Relaxed surfaces of GdCaSc4O8 (Pmn21)

Miller indices refer to the conventional cell with roughly a = 3.1 Å, b = 9.5 Å, c = 11.2 Å. A slab's termination, or an adsorbate's site, needn't be the most stable one. Unless it was free, the lattice is the bulk crystal's, which may come from another functional.

A (010) slab (8 Ca, 8 Gd, 64 O and 32 Sc atoms, net moment 0.7 μB), relaxed in r2SCAN:
112
Lattice="6.2759 0 0 0 11.167 0 0 0 34.1889" pbc="T T F"
Ca 1.569 3.804 7.799
Ca 4.707 3.804 7.799
O 0 2.146 8.191
O 3.138 2.146 8.192
O 0 5.265 8.853
O 3.138 5.266 8.852
Sc 1.569 1.257 9.257
Sc 4.707 1.257 9.257
Sc 1.569 6.719 9.313
Sc 4.707 6.719 9.313
O 1.569 10.41 9.256
O 4.707 10.41 9.256
O 0 7.851 9.931
O 3.138 7.851 9.93
O 1.569 3.128 10.392
O 4.707 3.128 10.392
Sc 0 9.925 10.407
Sc 3.138 9.925 10.407
O 0 0.849 10.8
O 3.138 0.849 10.8
Sc 0 4.367 10.809
Sc 3.138 4.367 10.809
O 1.569 5.841 11.193
O 4.707 5.841 11.193
O 1.569 9.227 11.95
O 4.706 9.227 11.95
Gd 0 7.389 12.317
Gd 3.138 7.389 12.317
Gd 1.569 1.737 12.383
Gd 4.706 1.737 12.383
O 0 3.618 12.792
O 3.138 3.619 12.792
O 0 0.293 13.559
O 3.137 0.293 13.559
O 1.569 6.442 13.947
O 4.707 6.442 13.947
Sc 1.569 9.999 13.919
Sc 4.707 9.999 13.918
Sc 1.569 4.34 14.093
Sc 4.707 4.34 14.093
O 0 8.723 14.443
O 3.138 8.723 14.443
O 1.569 2.396 14.9
O 4.707 2.396 14.9
Sc 0 6.836 15.415
Sc 3.138 6.836 15.415
Sc 0 1.192 15.507
Sc 3.138 1.192 15.507
O 0 4.755 15.52
O 3.138 4.756 15.52
O 1.569 10.898 15.874
O 4.707 10.898 15.874
O 1.569 7.535 16.704
O 4.707 7.535 16.704
Ca 0 9.472 17.021
Ca 3.138 9.472 17.021
Ca 1.569 3.888 17.168
Ca 4.707 3.888 17.168
O 0 1.952 17.485
O 3.138 1.952 17.485
O 0 5.315 18.315
O 3.138 5.315 18.315
Sc 1.569 6.775 18.682
Sc 4.707 6.775 18.682
O 1.569 10.339 18.668
O 4.707 10.339 18.668
Sc 1.569 1.253 18.774
Sc 4.707 1.253 18.774
O 0 7.98 19.289
O 3.138 7.98 19.289
O 1.569 3.139 19.746
O 4.707 3.139 19.746
Sc 0 9.924 20.096
Sc 3.138 9.924 20.096
O 0 0.858 20.242
O 3.138 0.858 20.242
Sc 0 4.415 20.27
Sc 3.138 4.415 20.27
O 1.57 5.877 20.63
O 4.707 5.877 20.63
O 1.569 9.202 21.397
O 4.707 9.202 21.397
Gd 0 7.321 21.806
Gd 3.138 7.321 21.806
Gd 1.569 1.805 21.872
Gd 4.707 1.805 21.872
O 0 3.643 22.239
O 3.138 3.643 22.239
O 0 0.257 22.995
O 3.138 0.257 22.996
O 1.569 6.432 23.389
O 4.707 6.433 23.389
Sc 1.569 9.95 23.379
Sc 4.707 9.95 23.38
Sc 1.569 4.342 23.782
Sc 4.707 4.342 23.782
O 0 8.712 23.797
O 3.138 8.712 23.797
O 1.569 2.268 24.259
O 4.707 2.267 24.258
Sc 0 1.135 24.876
Sc 3.138 1.136 24.876
O 0 4.827 24.933
O 3.138 4.827 24.932
Sc 0 6.84 24.932
Sc 3.138 6.84 24.932
O 1.569 10.85 25.337
O 4.707 10.848 25.336
O 1.569 7.729 25.997
O 4.707 7.729 25.997
Ca 0 9.387 26.39
Ca 3.138 9.388 26.39

A (010) slab (8 Ca, 8 Gd, 64 O and 32 Sc atoms), relaxed in r2SCAN:
112
Lattice="6.2759 0 0 0 11.167 0 0 0 34.2185" pbc="T T F"
Gd 1.577 1.821 7.757
Gd 4.714 1.821 7.757
O 0.009 3.523 8.168
O 3.147 3.523 8.168
O 0 0.266 8.816
O 3.138 0.266 8.816
Sc 1.574 4.399 9.315
Sc 4.712 4.399 9.315
O 1.572 6.395 9.312
O 4.71 6.395 9.312
Sc 1.569 10.028 9.403
Sc 4.707 10.028 9.403
O 0 8.882 9.92
O 3.138 8.882 9.92
O 1.568 2.378 10.224
O 4.706 2.378 10.224
Sc 0.003 6.858 10.479
Sc 3.141 6.858 10.479
Sc -0.001 1.242 10.817
Sc 3.137 1.242 10.817
O 0.003 4.732 10.801
O 3.141 4.732 10.801
O 1.568 10.929 11.199
O 4.706 10.929 11.199
O 1.57 7.525 12.011
O 4.708 7.525 12.011
Ca 0 9.392 12.318
Ca 3.138 9.392 12.318
Ca 1.57 3.927 12.363
Ca 4.708 3.927 12.363
O -0.001 1.943 12.789
O 3.137 1.943 12.789
O 0 5.288 13.617
O 3.138 5.288 13.617
Sc 1.569 6.767 13.915
Sc 4.707 6.767 13.915
O 1.569 10.323 13.975
O 4.707 10.323 13.975
Sc 1.569 1.247 14.055
Sc 4.707 1.247 14.055
O 0 7.948 14.607
O 3.138 7.948 14.607
O 1.569 3.102 15.065
O 4.707 3.102 15.065
Sc 0 9.915 15.387
Sc 3.138 9.915 15.387
O 0 0.84 15.518
O 3.138 0.84 15.518
Sc 0 4.397 15.507
Sc 3.138 4.397 15.507
O 1.569 5.83 15.948
O 4.707 5.83 15.948
O 1.569 9.203 16.701
O 4.707 9.203 16.701
Gd 0 7.333 17.056
Gd 3.138 7.333 17.056
Gd 1.569 1.75 17.163
Gd 4.707 1.75 17.163
O 0 3.619 17.518
O 3.138 3.619 17.518
O 0 0.247 18.27
O 3.138 0.247 18.27
O 1.569 6.424 18.701
O 4.707 6.424 18.701
Sc 1.569 9.98 18.712
Sc 4.707 9.98 18.712
Sc 1.569 4.332 18.831
Sc 4.707 4.332 18.831
O 0 8.685 19.154
O 3.138 8.685 19.154
O 1.569 2.364 19.612
O 4.707 2.364 19.612
O 0 4.74 20.243
O 3.138 4.74 20.243
Sc 0 6.831 20.164
Sc 3.138 6.831 20.164
Sc 0 1.184 20.304
Sc 3.138 1.184 20.304
O 1.569 10.872 20.601
O 4.707 10.872 20.601
O 1.57 7.527 21.429
O 4.707 7.527 21.429
Ca 1.569 3.808 21.9
Ca 4.707 3.808 21.9
Ca 3.137 9.51 21.855
Ca 6.275 9.51 21.855
O 3.137 1.942 22.208
O 6.275 1.942 22.208
O 0 5.346 23.019
O 3.138 5.346 23.019
Sc 1.57 6.826 23.401
Sc 4.707 6.826 23.401
O 1.566 10.316 23.418
O 4.704 10.316 23.418
Sc 1.566 1.275 23.74
Sc 4.704 1.275 23.74
O 0.001 7.961 23.995
O 3.139 7.961 23.995
O 1.569 3.298 24.299
O 4.707 3.298 24.299
Sc 0 4.444 24.816
Sc 3.138 4.444 24.816
O 3.135 0.812 24.907
O 6.273 0.812 24.907
Sc 3.132 9.982 24.903
Sc 6.27 9.982 24.903
O 1.569 5.849 25.403
O 4.707 5.849 25.403
O 1.56 9.106 26.05
O 4.697 9.106 26.05
Gd 3.13 7.404 26.462
Gd 6.268 7.404 26.462

A (001) slab (4 Ca, 4 Gd, 32 O and 16 Sc atoms, net moment 1.2 μB), relaxed in r2SCAN with the first 24 atoms held:
56
Lattice="6.2759 0 0 -3.138 9.4513 0 0 0 25.8" pbc="T T F"
O 0 7.864 10.922
O 3.138 7.864 10.922
Sc 0 3.118 11.25
Sc 3.138 3.118 11.25
Sc -1.568 6.42 11.303
Sc 1.57 6.42 11.303
Ca 1.569 0.047 11.778
Ca 4.707 0.047 11.778
O 0 5.104 12.026
O 3.138 5.104 12.026
O 1.569 2.619 12.526
O 4.707 2.619 12.526
O -1.569 7.204 13.274
O 1.569 7.204 13.274
O 0 0.36 13.698
O 3.138 0.36 13.698
Gd -1.57 4.758 13.892
Gd 1.568 4.758 13.892
Sc 1.569 1.654 14.417
Sc 4.707 1.654 14.417
Sc 0 7.854 14.462
Sc 3.138 7.854 14.462
O 0 3.129 14.798
O 3.138 3.129 14.798
O 0 2.442 7.84
O 3.138 2.483 7.872
Gd 0 4.575 8.239
Gd 3.138 4.615 8.445
O -1.56 9.069 8.462
O 1.561 9.069 8.462
Sc 1.575 1.63 8.814
Sc 4.701 1.63 8.814
Sc 0 7.894 8.876
Sc 3.138 7.941 8.912
O -1.591 6.348 9.123
O 1.592 6.348 9.123
O 1.57 3.654 9.893
O 4.706 3.654 9.893
O 0 1.249 10.39
O 3.138 1.254 10.398
O -0.001 5.907 15.274
O 3.138 5.907 15.274
O -1.569 8.329 15.818
O 1.569 8.329 15.818
O 1.569 1.603 16.572
O 4.707 1.603 16.572
Sc 0 3.154 16.855
Sc 3.137 3.154 16.855
Sc -1.569 6.379 16.955
Sc 1.569 6.378 16.955
O 1.569 4.32 17.235
O 4.707 4.321 17.234
Ca 0 9.313 17.228
Ca 3.138 9.313 17.228
O 0 7.17 17.858
O 3.138 7.17 17.858

A (011) slab (8 Ca, 8 Gd, 64 O and 32 Sc atoms, net moment 1 μB), relaxed in r2SCAN with the first 46 atoms held:
112
Lattice="6.2759 0 0 -3.138 14.6297 0 0 0 29.8085" pbc="T T F"
O 0 4.843 11.927
O 3.138 4.843 11.927
Ca 1.569 2.992 11.972
Ca 4.707 2.992 11.972
Sc 0 14.51 12.451
Sc 3.138 14.51 12.451
Sc -1.569 11.718 12.823
Sc 1.569 11.718 12.823
Gd 0.001 8.642 13.278
Gd 3.139 8.642 13.278
O 1.569 6.754 13.382
O 4.707 6.754 13.382
O 0 1.728 13.452
O 3.138 1.728 13.452
O -1.569 13.65 13.69
O 1.569 13.65 13.69
Sc 0 5.379 13.976
Sc 3.138 5.379 13.976
O 0 11.066 14.028
O 3.138 11.066 14.028
O 1.569 4.082 14.42
O 4.707 4.082 14.42
Sc 1.569 2.015 14.904
Sc 4.707 2.015 14.904
O -1.569 9.002 15.107
O 1.569 9.002 15.107
Ca 0 13.299 15.508
Ca 3.138 13.299 15.508
O 0 6.07 15.993
O 3.138 6.07 15.993
Sc 0 10.246 15.987
Sc 3.138 10.246 15.987
O 1.569 0.378 16.203
O 4.707 0.378 16.203
O 0 2.677 16.276
O 3.138 2.677 16.276
Sc -1.568 7.472 16.531
Sc 1.57 7.472 16.531
O -1.569 11.631 16.51
O 1.569 11.631 16.51
Gd 1.568 4.421 16.934
Gd 4.706 4.421 16.934
O 0 8.695 17.387
O 3.138 8.695 17.387
Sc -0.001 1.02 17.551
Sc 3.137 1.02 17.551
Sc -1.569 10.493 7.836
O 1.569 2.975 8.055
O 4.707 2.96 8.076
Ca 0.026 7.248 8.531
Ca 3.114 7.248 8.529
Sc -0.003 3.982 8.772
Sc 3.142 3.982 8.773
O -0.164 11.391 8.908
O 3.304 11.391 8.91
O -0.007 14.57 8.94
O 3.145 14.569 8.94
O -1.567 8.928 8.993
O 1.57 8.817 9.127
O 4.707 5.556 9.236
Sc 1.569 1.348 9.281
Sc 4.707 1.287 9.313
O 1.57 5.532 9.279
Gd 1.57 12.84 9.631
Gd -1.569 13.04 9.799
O 0.007 2.571 10.218
O 3.131 2.571 10.219
Sc 0.101 9.707 10.299
Sc 3.041 9.706 10.3
O -0.016 7.544 11.02
O 3.156 7.544 11.021
O 1.569 0.404 11.252
O 4.707 0.396 11.254
Sc 1.57 6.221 11.286
Sc 4.708 6.212 11.285
O 0.004 12.517 11.536
O 3.134 12.517 11.536
O -1.567 9.883 11.791
O 1.568 9.789 11.909
O 0.009 13.624 18.18
O 3.13 13.625 18.193
O 1.569 6.449 18.317
O 4.707 6.397 18.271
Sc 1.575 12.312 18.512
Sc -1.574 12.363 18.524
O -0.006 3.959 18.691
O 3.143 3.96 18.692
O 1.577 1.254 18.944
O 4.698 1.263 18.946
Ca -1.572 9.135 19.04
O -0.013 10.991 19.168
O 3.155 11.02 19.184
Ca 1.574 8.995 19.542
Sc -0.001 5.944 19.703
Sc 3.139 5.942 19.702
Sc 1.569 3.201 20.175
Sc 4.706 3.211 20.191
Gd 3.141 0.187 20.432
Gd -0.002 0.182 20.467
O -0.171 7.893 20.485
O 3.31 7.887 20.485
O -1.536 12.941 20.629
O 1.536 12.949 20.614
O 1.569 5.122 20.701
O 4.707 5.159 20.753
O -0.003 2.272 21.061
O 3.141 2.264 21.069
Sc 0.017 11.449 21.146
Sc 3.115 11.486 21.206
O 1.571 10.356 21.548
O -1.573 10.217 21.651
Sc -1.57 8.212 21.771

A (110) slab (8 Ca, 8 Gd, 64 O and 32 Sc atoms), relaxed in r2SCAN:
112
Lattice="9.9586 0 0 0 11.167 0 0 0 28.0198" pbc="T T F"
O 2.179 5.906 7.877
O 3.53 3.137 8.004
Sc 3.908 6.747 8.394
O 3.679 10.416 8.448
Sc 3.547 1.216 8.533
Ca 9.649 1.661 8.577
Gd 5.513 3.864 8.665
O 0.204 3.764 8.807
Ca 0.535 7.039 8.806
Sc 2.141 4.298 9.048
O 5.601 7.66 9.094
O 7.523 2.621 9.259
O 6.688 10.826 9.314
O 1.784 0.927 9.402
Sc 1.918 9.938 9.384
O 2.79 8.034 9.585
O 8.495 6.361 9.804
Sc 8.593 4.33 9.882
O 3.895 5.364 9.935
Sc 8.423 9.967 9.912
Gd 5.016 9.554 10.034
O 4.569 1.722 10.21
Sc 6.636 1.245 10.553
Sc 6.661 6.829 10.566
O 0.303 9.177 10.597
O 6.495 4.73 10.721
O 1.138 5.883 10.764
O 2.286 3.291 10.996
O 7.441 8.7 11.111
Sc 2.914 6.819 11.273
O 2.885 10.334 11.328
O 8.302 0.208 11.374
Sc 2.596 1.288 11.351
Gd 4.455 3.807 11.646
O 9.109 3.771 11.752
Ca 9.455 7.258 11.855
O 4.796 7.62 11.902
Sc 1.09 4.414 12.228
O 5.571 10.805 12.164
O 6.488 2.425 12.319
Sc 1.051 9.876 12.366
O 1.02 0.782 12.482
Sc 7.369 4.35 12.705
O 7.419 6.405 12.726
O 2.024 8.039 12.695
Sc 7.415 9.951 12.792
O 2.913 5.32 12.924
Ca 8.965 1.708 13.035
O 3.607 1.962 13.143
Gd 4.035 9.436 13.255
O 9.327 9.227 13.47
Sc 5.544 1.198 13.672
O 5.465 4.687 13.658
O 0.18 5.871 13.714
Sc 5.642 6.81 13.651
O 1.178 3.197 13.95
O 6.313 8.781 14.069
O 7.312 0.287 14.304
Sc 1.948 6.781 14.347
Sc 1.849 1.226 14.367
O 2.027 10.271 14.36
O 8.124 3.644 14.549
Gd 3.457 3.852 14.764
O 3.885 7.546 14.876
Ca 8.486 7.291 14.983
O 4.578 10.904 15.095
Sc 0.077 4.367 15.227
O 0.073 0.821 15.293
O 5.468 2.455 15.324
Sc 0.123 9.933 15.313
O 6.472 6.366 15.536
Sc 6.441 4.293 15.653
O 1.003 8.009 15.7
Sc 6.401 9.997 15.791
O 1.921 5.221 15.854
O 2.696 2.037 16.117
Ca 7.995 1.674 16.164
O 8.341 9.354 16.266
Gd 3.036 9.39 16.373
O 9.148 5.791 16.644
Sc 4.578 1.235 16.745
O 4.607 4.751 16.691
Sc 4.895 6.871 16.667
O 0.051 3.117 16.907
O 5.206 8.875 17.022
O 6.354 0.299 17.254
O 0.996 10.314 17.298
O 7.188 3.593 17.422
Sc 0.83 1.245 17.452
Sc 0.855 6.829 17.465
O 2.923 7.306 17.808
Gd 2.475 3.97 17.984
Sc 9.027 4.384 18.107
Sc 8.857 9.913 18.136
O 3.596 10.947 18.084
O 8.955 0.777 18.215
O 4.702 2.45 18.434
Sc 5.573 4.355 18.634
O 5.707 6.511 18.618
O 0.804 5.243 18.705
O 9.927 8.205 18.76
O 1.891 2.076 18.924
Sc 5.351 9.881 18.971
Ca 6.957 1.455 19.212
O 7.287 9.348 19.212
Ca 7.8 7.245 19.443
Gd 1.978 9.448 19.354
Sc 3.944 6.799 19.485
Sc 3.583 1.163 19.624
O 3.812 4.832 19.571
O 3.961 8.721 20.015
O 5.313 0.323 20.142
